Relaxed crystal structures

LiNiO2 (C2/m), relaxed in r2SCAN+U:
{"group": "I2/m", "cell": {"a": 5.669, "b": 8.171, "c": 5.671, "beta": 90.44}, "sites": [["Li", "2b", 0, 0.5, 0], ["Li", "2d", 0, 0.5, 0.5], ["Li", "4e", 0.25, 0.25, 0.25], ["Ni", "2a", 0, 0, 0], ["Ni", "2c", 0, 0, 0.5], ["Ni", "4f", 0.25, 0.25, 0.75], ["O", "4g", 0, 0.2315, 0], ["O", "4h", 0, 0.2308, 0.5], ["O", "4i", 0.2215, 0, 0.252], ["O", "4i", 0.2426, 0, 0.7267]]}

Li4Ni3W2O11 (P1), relaxed in r2SCAN+U:
{"group": "P1", "cell": {"a": 5.143, "b": 6.623, "c": 6.424, "alpha": 72.87, "beta": 96.68, "gamma": 74.27}, "sites": [["W", "1a", 0.682, 0.773, 0.636], ["W", "1a", 0.3158, 0.309, 0.3683], ["Ni", "1a", 0.0663, 0.3458, 0.9054], ["Ni", "1a", 0.3926, 0.8994, 0.1703], ["Ni", "1a", 0.1173, 0.9953, 0.7239], ["Li", "1a", 0.9285, 0.7511, 0.098], ["Li", "1a", 0.6145, 0.1812, 0.8338], ["Li", "1a", 0.8666, 0.0832, 0.263], ["Li", "1a", 0.5495, 0.521, 0.0253], ["O", "1a", 0.007, 0.0445, 0.9959], ["O", "1a", 0.2066, 0.2959, 0.6337], ["O", "1a", 0.7752, 0.7813, 0.3677], ["O", "1a", 0.3583, 0.5772, 0.2688], ["O", "1a", 0.651, 0.498, 0.739], ["O", "1a", 0.5325, 0.8471, 0.8887], ["O", "1a", 0.4486, 0.2238, 0.1132], ["O", "1a", 0.694, 0.1146, 0.5401], ["O", "1a", 0.2971, 0.9626, 0.4604], ["O", "1a", 0.9643, 0.3839, 0.1971], ["O", "1a", 0.0346, 0.6998, 0.8006]]}

Li3Ni4O8 (C2/m), relaxed in r2SCAN+U:
{"group": "I2/m", "cell": {"a": 5.587, "b": 5.624, "c": 8.372, "beta": 90.56}, "sites": [["Ni", "2a", 0, 0, 0], ["Ni", "2d", 0.5, 0, 0], ["Ni", "4f", 0.25, 0.25, 0.75], ["Li", "2c", 0, 0, 0.5], ["Li", "4e", 0.25, 0.25, 0.25], ["O", "4i", 0.0288, 0, 0.7477], ["O", "4i", 0.4852, 0, 0.778], ["O", "8j", 0.253, 0.2225, -0.0007]]}

Li3Ni4O8 (P-1), relaxed in r2SCAN+U:
{"group": "P-1", "cell": {"a": 5.585, "b": 5.763, "c": 5.747, "alpha": 60.11, "beta": 89.14, "gamma": 60.48}, "sites": [["Ni", "1a", 0, 0, 0], ["Ni", "1d", 0.5, 0, 0], ["Ni", "1e", 0.5, 0.5, 0], ["Ni", "1c", 0, 0.5, 0], ["Li", "1b", 0, 0, 0.5], ["Li", "1g", 0, 0.5, 0.5], ["Li", "1h", 0.5, 0.5, 0.5], ["O", "2i", 0.2231, 0.0339, 0.2045], ["O", "2i", 0.7522, 0.992, 0.2202], ["O", "2i", 0.2433, 0.5516, 0.217], ["O", "2i", 0.7502, 0.4964, 0.2199]]}
